Relaxed structures from a DFT study of the reaction C6H15OSi* + H* → C6H16OSi at a full inhibitor layer of butyl(dimethylamino)dimethylsilane (bound by SiMe2(nBu)(NMe2) + H* → SiC6H15* + C2H7N; 2.1 per nm²) on amorphous SiO2 with 4.1 OH per nm²

They can include metastable forms and reference structures, such as a clean host or a free molecule. Learned potentials proposed many of the starting structures, and made any amorphous part.

A slab (C12H38O59Si31), relaxed in r2SCAN+rVV10 with the first 34 atoms held:
140
Lattice="12.0481 0 0 -0.1842 12.0409 0 0 0 30" pbc="T T F"
H 6.495 8.504 6
H 1.397 2.37 6.221
H 5.891 4.253 6.189
H 11.44 11.547 6.235
O 0.269 11.591 6.618
O 0.771 2.226 6.933
O 8.161 3.645 7.092
H 10.633 4.226 7.212
Si 6.606 3.958 7.436
Si 6.571 8.685 7.449
Si 0.771 0.764 7.654
O 7.192 10.182 7.744
H 2.94 4.14 7.884
Si 9.444 3.98 8.027
O 5.941 2.668 8.148
O 7.549 7.546 8.092
O 5.076 8.57 8.086
O 2.237 0.405 8.21
O 6.488 5.182 8.481
O 9.145 0.083 8.704
O 11.695 0.874 8.784
O 9.067 5.368 8.81
O 3.884 10.753 8.875
O 9.703 2.679 8.951
Si 7.654 6.183 8.968
Si 7.948 10.878 9.001
Si 3.326 0.06 9.346
Si 10.2 1.178 9.301
Si 4.285 9.267 9.312
O 8.806 9.659 9.647
O 2.968 8.441 9.835
O 6.863 11.426 10.101
O 5.329 9.28 10.562
O 2.308 11.819 10.685
Si 3.036 4.301 9.329
O 3.096 5.899 9.43
O 4.475 1.156 9.657
Si 5.369 2.504 9.663
O 4.39 3.732 9.997
O 1.819 3.647 10.177
O 7.289 6.387 10.535
Si 2.889 7.012 10.548
O 6.541 2.605 10.788
O 10.33 1.074 10.901
O 1.432 6.771 11.201
Si 9.17 9.454 11.216
O 11.708 3.255 11.486
O 10.654 9.969 11.513
O 4.14 7.036 11.589
O 8.983 7.923 11.646
Si 1.265 3.322 11.666
Si 7.093 11.491 11.71
O 9.045 3.174 11.76
Si 10.448 2.347 11.907
Si 4.977 8.401 11.924
Si 7.615 2.433 11.988
Si 7.661 7.042 11.957
Si 1.972 0.282 12.129
O 7.963 0.857 12.057
O 8.132 10.325 12.107
O 1.923 1.922 12.209
O 0.288 11.795 12.321
O 6.413 7.945 12.512
O 1.559 4.596 12.665
Si 1.102 6.164 12.662
O 5.84 11.367 12.729
Si 11.384 10.598 12.806
O 4.002 9.262 12.883
O 8.002 5.97 13.127
O 11.591 6.378 13.07
O 2.682 11.584 13.267
O 10.742 1.838 13.4
O 0.203 9.364 13.4
O 7.121 2.812 13.484
O 1.895 7.161 13.684
O 10.315 11.254 13.845
Si 3.338 10.269 13.969
O 9.493 7.722 14.413
Si 1.115 8.429 14.362
H 7.878 10.241 14.374
Si 5.916 11.353 14.386
Si 10.302 0.72 14.48
Si 10.904 6.85 14.479
Si 8.636 6.292 14.596
O 8.753 1.031 14.821
Si 7.396 1.925 14.84
O 6.221 0.819 14.949
O 2.266 9.437 14.893
O 7.077 10.353 14.898
O 4.509 10.787 14.941
O 10.058 5.514 14.981
H 4.571 6.625 15.042
H 5.406 8.19 15.041
O 0 7.671 15.321
O 7.544 6.084 15.729
C 5.01 7.397 15.678
O 11.221 0.831 15.783
H 7.382 3.865 15.973
O 7.379 2.912 16.112
H 4.211 7.833 16.283
H 2.102 0.612 16.613
Si 6.375 6.744 16.747
H 9.714 10.217 16.682
H 4.634 0.792 17.044
H 7.489 8.917 17.05
H 0.622 10.539 17.012
H 5.453 4.523 17.174
H 8.599 11.475 17.222
Si 11.149 0.216 17.331
H 3.191 10.642 17.312
C 9.574 11.019 17.415
C 1.981 0.206 17.625
C 7.191 8.101 17.712
C 0.529 11.394 17.694
C 5.813 5.333 17.823
C 4.485 0.312 18.014
C 3.058 11.476 18.008
H 9.906 2.153 18.181
H 8.077 7.743 18.241
H 5.203 11.777 18.235
H 1.882 1.075 18.287
H 7.81 4.595 18.263
H 11.64 2.401 18.386
H 4.93 5.663 18.385
H 9.531 10.551 18.402
C 10.842 1.66 18.459
H 6.502 8.515 18.454
H 6.254 2.744 18.719
H 0.439 10.955 18.698
H 4.401 1.101 18.766
C 6.868 4.79 18.792
H 2.911 11.031 18.999
H 10.762 1.35 19.503
C 6.428 3.506 19.485
H 7.1 5.552 19.546
H 8.41 2.818 20.024
H 5.463 3.678 19.977
C 7.444 2.999 20.499
H 7.119 2.064 20.959
H 7.601 3.728 21.298

A molecule (C6H16OSi), relaxed in r2SCAN+rVV10:
24
C6H16OSi
H -2.662 0.463 0.067
O -1.935 1.028 0.33
Si -0.731 0.349 1.248
C -1.41 -0.163 2.91
H -0.619 -0.529 3.569
H -1.899 0.676 3.409
H -2.147 -0.965 2.811
C 0.531 1.703 1.427
H 1.393 1.37 2.01
H 0.098 2.569 1.933
H 0.893 2.035 0.453
C 1.134 -0.096 -3.174
C 0.21 -0.294 -1.98
C 0.927 -0.912 -0.785
C 0.017 -1.164 0.423
H 1.56 -1.047 -3.502
H 1.965 0.565 -2.918
H 0.608 0.344 -4.022
H -0.63 -0.939 -2.264
H -0.234 0.663 -1.69
H 1.755 -0.256 -0.49
H 1.391 -1.853 -1.103
H -0.795 -1.846 0.138
H 0.578 -1.699 1.2
